Relaxed surfaces of CrNb5O6 (P4/mmm)

Miller indices refer to the conventional cell with roughly a = 4.2 Å, c = 16.7 Å. A slab's termination, or an adsorbate's site, needn't be the most stable one. Unless it was free, the lattice is the bulk crystal's, which may come from another functional.

A (001) slab (2 Cr, 10 Nb and 12 O atoms), relaxed in RPBE with the first 12 atoms held:
24
Lattice="4.2302 0 0 0 4.2302 0 0 0 29.5713" pbc="T T F"
Nb 2.115 0 11.511
Nb 0 2.115 11.511
O 0 0 11.56
O 2.115 0 13.656
O 0 2.115 13.656
Nb 2.115 2.115 13.683
O 0 0 15.793
Nb 2.115 0 15.793
Nb 0 2.115 15.793
O 2.115 0 17.93
O 0 2.115 17.93
Nb 2.115 2.115 17.903
O 0 0 6.911
Cr 2.115 0 7.105
Cr 0 2.115 7.102
O 2.115 0 9.437
O 0 2.115 9.438
Nb 2.115 2.115 9.475
O 0 0 20.002
Nb 2.115 0 20.134
Nb 0 2.115 20.133
Nb 2.115 2.115 22.069
O 2.115 0 22.174
O 0 2.115 22.174

A (001) slab with N added as an adsorbate (4 Cr, 1 N, 20 Nb and 24 O atoms), relaxed in RPBE with the first 36 atoms held:
49
Lattice="4.2302 4.2302 0 -4.2302 4.2302 0 0 0 29.5713" pbc="T T F"
O 0 2.115 6.147
O -2.115 4.23 6.147
O 2.115 4.23 6.147
O 0 6.345 6.147
Nb -2.115 2.115 6.252
Nb 2.115 2.115 6.252
Nb 0 2.115 8.188
Nb -2.115 4.23 8.188
Nb 2.115 4.23 8.188
Nb 0 6.345 8.188
O 0 0 8.32
O 0 4.23 8.32
Nb -2.115 2.115 10.419
O 0 2.115 10.391
Nb 2.115 2.115 10.419
O -2.115 4.23 10.391
O 2.115 4.23 10.391
O 0 6.345 10.391
O 0 0 12.529
Nb 0 2.115 12.529
Nb -2.115 4.23 12.529
O 0 4.23 12.529
Nb 2.115 4.23 12.529
Nb 0 6.345 12.529
Nb -2.115 2.115 14.638
Nb 2.115 2.115 14.638
O 0 2.115 14.666
O -2.115 4.23 14.666
O 2.115 4.23 14.666
O 0 6.345 14.666
O 0 0 16.761
Nb 0 2.115 16.811
Nb -2.115 4.23 16.811
O 0 4.23 16.761
Nb 2.115 4.23 16.811
Nb 0 6.345 16.811
Nb -2.115 2.115 18.881
O -0.005 2.116 18.876
Nb 2.115 2.115 18.879
O -2.115 4.225 18.877
O 2.115 4.236 18.876
O 0.005 6.347 18.877
N 2.115 2.116 21.053
Cr 0.045 2.116 21.34
Cr 2.115 4.185 21.338
Cr -2.115 4.275 21.346
Cr -0.045 6.346 21.342
O -0.001 0.002 21.492
O 0 4.232 21.493

A (001) slab (4 Cr, 20 Nb and 24 O atoms), relaxed in RPBE with the first 36 atoms held:
48
Lattice="4.2302 4.2302 0 -4.2302 4.2302 0 0 0 29.5713" pbc="T T F"
O 0 2.115 6.147
O -2.115 4.23 6.147
O 2.115 4.23 6.147
O 0 6.345 6.147
Nb -2.115 2.115 6.252
Nb 2.115 2.115 6.252
Nb 0 2.115 8.188
Nb -2.115 4.23 8.188
Nb 2.115 4.23 8.188
Nb 0 6.345 8.188
O 0 0 8.32
O 0 4.23 8.32
Nb -2.115 2.115 10.419
O 0 2.115 10.391
Nb 2.115 2.115 10.419
O -2.115 4.23 10.391
O 2.115 4.23 10.391
O 0 6.345 10.391
O 0 0 12.529
Nb 0 2.115 12.529
Nb -2.115 4.23 12.529
O 0 4.23 12.529
Nb 2.115 4.23 12.529
Nb 0 6.345 12.529
Nb -2.115 2.115 14.638
Nb 2.115 2.115 14.638
O 0 2.115 14.666
O -2.115 4.23 14.666
O 2.115 4.23 14.666
O 0 6.345 14.666
O 0 0 16.761
Nb 0 2.115 16.811
Nb -2.115 4.23 16.811
O 0 4.23 16.761
Nb 2.115 4.23 16.811
Nb 0 6.345 16.811
Nb -2.115 2.115 18.849
Nb 2.115 2.115 18.849
O 0 2.115 18.884
O -2.115 4.23 18.884
O 2.115 4.23 18.884
O 0 6.345 18.884
Cr 0 2.115 21.218
Cr -2.115 4.23 21.219
Cr 2.115 4.231 21.219
Cr 0 6.346 21.22
O 0 0 21.41
O 0 4.23 21.41
